Relaxed structures: Fm-3m Ac(100) on Fm-3m BaO(100)

1 cell of Ac(100) on 1 of BaO(100), with [01-1] along [011]; the film is strained by −2.5% and −2.5% in the plane and +5.5% along its normal. The learned potential PET-MAD placed the film on the substrate, for up to three pairs of terminations. DFT then relaxed up to 6 Å on each side of the interface, with the rest of the substrate held and the rest of the film rigid, and the same atoms of each slab alone.

The strained slab of Fm-3m Ac(100) alone (Ac5), relaxed in r2SCAN+rVV10:
5
Lattice="3.9007 0 0 0 3.9007 0 0 0 24" pbc="T T F"
Ac 1.978 1.919 6.455
Ac 0.027 3.868 9.178
Ac 1.979 1.917 11.965
Ac 0.027 3.874 14.728
Ac 1.974 1.925 17.406
